Relaxed crystal structures

Cs2I4O11 (P1), relaxed in HSE06:
{"group": "P1", "cell": {"a": 8.202, "b": 8.295, "c": 8.464, "alpha": 56.73, "beta": 53.75, "gamma": 50.59}, "sites": [["Cs", "1a", 0.375, 0.375, 0.375], ["Cs", "1a", 0.6326, 0.628, 0.6634], ["I", "1a", 0.0279, -0.0235, 0.0389], ["I", "1a", 0.5067, 0.1263, 0.907], ["I", "1a", 0.8975, 0.5603, 0.0572], ["I", "1a", 0.1193, -0.008, 0.4586], ["O", "1a", 0.314, 0.9358, 0.9242], ["O", "1a", 0.7903, 0.4438, 1.0377], ["O", "1a", 0.948, 0.9438, 0.3003], ["O", "1a", 0.1728, 0.4827, 0.8549], ["O", "1a", 0.4107, 0.8293, 0.3199], ["O", "1a", 1.0824, 0.2515, 0.2615], ["O", "1a", 0.5915, 0.1995, -0.001], ["O", "1a", 0.0803, 0.7136, 0.0775], ["O", "1a", 0.1603, 0.0427, 0.6098], ["O", "1a", 0.7767, 0.8441, -0.1281], ["O", "1a", 0.6239, 0.2396, 0.6396]]}

Cs2I4O11 (P1), relaxed in HSE06:
{"group": "P1", "cell": {"a": 8.239, "b": 8.17, "c": 8.18, "alpha": 53.89, "beta": 55.64, "gamma": 53.58}, "sites": [["Cs", "1a", 0.375, 0.375, 0.375], ["Cs", "1a", 0.6402, 0.6155, 0.6084], ["I", "1a", 0.0402, 0.0043, -0.0207], ["I", "1a", 0.5558, -0.0347, 0.9973], ["I", "1a", 1.0372, 0.4975, -0.0166], ["I", "1a", 0.0258, 0.0377, 0.4553], ["O", "1a", 0.3248, 0.9297, 0.8769], ["O", "1a", 0.9404, 0.2965, 0.9067], ["O", "1a", 0.9869, 0.9019, 0.2632], ["O", "1a", 0.1884, 0.1708, 1.1656], ["O", "1a", 0.243, 0.7765, 0.4974], ["O", "1a", 0.8001, 0.4892, 0.2133], ["O", "1a", 0.6303, 0.0087, 0.1308], ["O", "1a", 0.1526, 0.5864, 0.0314], ["O", "1a", 0.0476, 0.156, 0.565], ["O", "1a", 0.8405, 0.8196, -0.1691], ["O", "1a", 0.5197, 0.2186, 0.7716]]}

Rb2I4O11 (P1), relaxed in HSE06:
{"group": "P1", "cell": {"a": 8.182, "b": 8.1, "c": 8.003, "alpha": 54.02, "beta": 56.92, "gamma": 53.29}, "sites": [["Rb", "1a", 0.375, 0.375, 0.375], ["Rb", "1a", 0.6741, 0.5948, 0.5881], ["I", "1a", 0.101, -0.0014, -0.0666], ["I", "1a", 0.6096, -0.042, 0.9658], ["I", "1a", 0.0958, 0.4932, -0.0543], ["I", "1a", 0.0753, 0.035, 0.4192], ["O", "1a", 0.384, 0.9305, 0.8159], ["O", "1a", 0.9974, 0.2946, 0.8622], ["O", "1a", 1.0727, 0.885, 0.2176], ["O", "1a", 0.2454, 0.1615, 0.1336], ["O", "1a", 0.2928, 0.7689, 0.4794], ["O", "1a", 0.8597, 0.4872, 0.174], ["O", "1a", 0.6845, -0.0072, 0.1105], ["O", "1a", 0.2144, 0.5753, 0.001], ["O", "1a", 0.0855, 0.1641, 0.5316], ["O", "1a", 0.8935, 0.8228, -0.2075], ["O", "1a", 0.5617, 0.2218, 0.7431]]}

K2I4O11 (P1), relaxed in HSE06:
{"group": "P1", "cell": {"a": 8.163, "b": 8.146, "c": 7.912, "alpha": 54.09, "beta": 60.16, "gamma": 52.43}, "sites": [["K", "1a", 0.375, 0.375, 0.375], ["K", "1a", 0.6965, 0.5382, 0.6362], ["I", "1a", 0.1805, -0.0194, -0.1158], ["I", "1a", 0.685, -0.0464, 0.9076], ["I", "1a", 0.1655, 0.4835, -0.1014], ["I", "1a", 0.1401, 0.0367, 0.3676], ["O", "1a", 0.458, 0.908, 0.7675], ["O", "1a", 0.074, 0.2799, 0.8116], ["O", "1a", 0.1783, 0.8592, 0.1638], ["O", "1a", 0.3138, 0.1522, 0.0992], ["O", "1a", 0.3544, 0.7646, 0.4612], ["O", "1a", 0.9318, 0.4928, 0.1088], ["O", "1a", 0.7697, 0.005, 0.0327], ["O", "1a", 0.2875, 0.5576, -0.0385], ["O", "1a", 0.1268, 0.1747, 0.4887], ["O", "1a", 0.9518, 0.8301, -0.2684], ["O", "1a", 0.5937, 0.2284, 0.6937]]}

Cs2I4O11 (P21), relaxed in HSE06:
{"group": "P2_1", "cell": {"a": 12.887, "b": 7.543, "c": 8.241, "beta": 121.73}, "sites": [["Cs", "2a", 0.1143, 0.2555, 0.1228], ["Cs", "2a", 0.3756, 0.26, 0.8564], ["I", "2a", 0.0092, 0.9801, 0.4694], ["I", "2a", 0.2324, 0.7205, 0.4647], ["I", "2a", 0.2706, 0.7905, 0.9889], ["I", "2a", 0.4881, 0.5104, 0.4758], ["O", "2a", 0.0677, 0.75, 0.4534], ["O", "2a", 0.0724, 0.5257, 0.7804], ["O", "2a", 0.1081, 0.3862, 0.5045], ["O", "2a", 0.156, 0.6815, 0.215], ["O", "2a", 0.1521, 0.9476, 0.8412], ["O", "2a", 0.2462, 0.9558, 0.4746], ["O", "2a", 0.3265, 0.7272, 0.8377], ["O", "2a", 0.3794, 0.3605, 0.4718], ["O", "2a", 0.3869, 0.948, 0.1402], ["O", "2a", 0.4342, 0.5275, 0.228], ["O", "2a", 0.4102, 0.7164, 0.4993]]}

Cs2I4O11 (P21), relaxed in HSE06:
{"group": "P2_1", "cell": {"a": 12.742, "b": 7.763, "c": 8.191, "beta": 121.85}, "sites": [["Cs", "2a", 0.1115, 0.2709, 0.133], ["Cs", "2a", 0.3785, 0.2557, 0.8599], ["I", "2a", 0.008, 0.975, 0.4704], ["I", "2a", 0.2375, 0.7393, 0.4727], ["I", "2a", 0.2639, 0.7785, 0.9902], ["I", "2a", 0.5113, 0.4721, 0.4738], ["O", "2a", 0.068, 0.7532, 0.4555], ["O", "2a", 0.0697, 0.5231, 0.7802], ["O", "2a", 0.116, 0.3899, 0.5139], ["O", "2a", 0.1632, 0.7056, 0.2205], ["O", "2a", 0.1396, 0.9263, 0.8458], ["O", "2a", 0.2406, 0.9699, 0.485], ["O", "2a", 0.3268, 0.7426, 0.8407], ["O", "2a", 0.3822, 0.3817, 0.4711], ["O", "2a", 0.3752, 0.9331, 0.1547], ["O", "2a", 0.4465, 0.5126, 0.2237], ["O", "2a", 0.4156, 0.7542, 0.5168]]}

K2I4O11 (C2/c), relaxed in HSE06:
{"group": "C2/c", "cell": {"a": 15.322, "b": 4.431, "c": 22.75, "beta": 71.39}, "sites": [["K", "8f", 0.1183, 0.4265, 0.0471], ["I", "8f", 0.3381, 0.6366, 0.1043], ["I", "8f", 0.1197, 0.8688, 0.1944], ["O", "8f", 0.2999, 0.5372, 0.0409], ["O", "8f", 0.4377, 0.8512, 0.0656], ["O", "8f", 0.2641, 0.9638, 0.1378], ["O", "8f", 0.081, 0.9266, 0.13], ["O", "8f", 0.1599, 0.4868, 0.1849], ["O", "4e", 0, 0.7298, 0.25]]}

Cs2P4O11 (Fmm2), relaxed in HSEsol:
{"group": "Fmm2", "cell": {"a": 9.651, "b": 12.725, "c": 12.678}, "sites": [["Cs", "8b", 0.25, 0.25, 0], ["P", "8c", 0, 0.1809, 0.2502], ["P", "8d", 0.1445, 0, 0.1741], ["O", "4a", 0, 0, 0.1122], ["O", "8c", 0, 0.2318, 0.3536], ["O", "8c", 0, 0.2353, 0.1482], ["O", "8d", 0.2386, 0, 0.6028], ["O", "16e", 0.1302, 0.0968, 0.2497]]}

Cs2P4O11 (P21212), relaxed in HSEsol:
{"group": "P2_12_12", "cell": {"a": 7.995, "b": 14.218, "c": 6.202}, "sites": [["Cs", "4c", 0.0843, 0.3281, 0.0048], ["P", "4c", 0.0817, 0.8453, 0.5033], ["P", "4c", 0.1659, 0.0282, 0.674], ["O", "2a", 0, 0, 0.8024], ["O", "4c", 0.0998, 0.8091, 0.284], ["O", "4c", 0.108, 0.1112, 0.5275], ["O", "4c", 0.1184, 0.7912, 0.6994], ["O", "4c", 0.1897, 0.944, 0.5142], ["O", "4c", 0.1936, 0.5467, 0.185]]}

Cs2P4O11 (P21212), relaxed in HSE06:
{"group": "P2_12_12", "cell": {"a": 8.113, "b": 14.468, "c": 6.274}, "sites": [["Cs", "4c", 0.0806, 0.3264, 0.0062], ["P", "4c", 0.0837, 0.8477, 0.5035], ["P", "4c", 0.1636, 0.0287, 0.6737], ["O", "2a", 0, 0, 0.8012], ["O", "4c", 0.1027, 0.8129, 0.2855], ["O", "4c", 0.1043, 0.1093, 0.526], ["O", "4c", 0.119, 0.7935, 0.6968], ["O", "4c", 0.1907, 0.9451, 0.5176], ["O", "4c", 0.1985, 0.549, 0.1866]]}

Cs2I4O11 (P21), relaxed in HSEsol:
{"group": "P2_1", "cell": {"a": 7.2, "b": 13.589, "c": 7.211, "beta": 118.68}, "sites": [["Cs", "2a", 0.3289, 0.0625, 0.659], ["Cs", "2a", 0.3286, 0.4356, 0.6604], ["I", "2a", 0.0041, 0.0091, 0.0031], ["I", "2a", 0.3488, 0.2596, 0.1417], ["I", "2a", 0.8559, 0.2592, 0.1945], ["I", "2a", 0.8123, 0.2592, 0.689], ["O", "2a", 0.256, 0.0685, 0.0915], ["O", "2a", 0.9137, 0.07, 0.1673], ["O", "2a", 0.8481, 0.0739, 0.7571], ["O", "2a", 0.9946, 0.2656, 0.9946], ["O", "2a", 0.043, 0.2521, 0.6573], ["O", "2a", 0.6158, 0.2513, 0.9466], ["O", "2a", 0.3545, 0.389, 0.1096], ["O", "2a", 0.8838, 0.3884, 0.2352], ["O", "2a", 0.7633, 0.3883, 0.663], ["O", "2a", 0.6582, 0.2431, 0.3238], ["O", "2a", 0.3241, 0.2524, 0.3757]]}

Cs2I4O11 (P21), relaxed in HSE06:
{"group": "P2_1", "cell": {"a": 7.35, "b": 13.948, "c": 7.384, "beta": 118.01}, "sites": [["Cs", "2a", 0.3231, 0.0625, 0.6575], ["Cs", "2a", 0.3284, 0.4347, 0.6601], ["I", "2a", 0.0054, 0.0121, 0.0033], ["I", "2a", 0.3603, 0.261, 0.1541], ["I", "2a", 0.8458, 0.2601, 0.1826], ["I", "2a", 0.8233, 0.2612, 0.6988], ["O", "2a", 0.2538, 0.0676, 0.0901], ["O", "2a", 0.9148, 0.0701, 0.1646], ["O", "2a", 0.8559, 0.0748, 0.7634], ["O", "2a", 0.9892, 0.2666, 0.993], ["O", "2a", 0.0453, 0.2546, 0.661], ["O", "2a", 0.6117, 0.2517, 0.944], ["O", "2a", 0.3624, 0.3871, 0.1195], ["O", "2a", 0.8747, 0.3856, 0.2275], ["O", "2a", 0.7673, 0.3864, 0.6669], ["O", "2a", 0.6561, 0.2424, 0.3189], ["O", "2a", 0.3259, 0.253, 0.377]]}
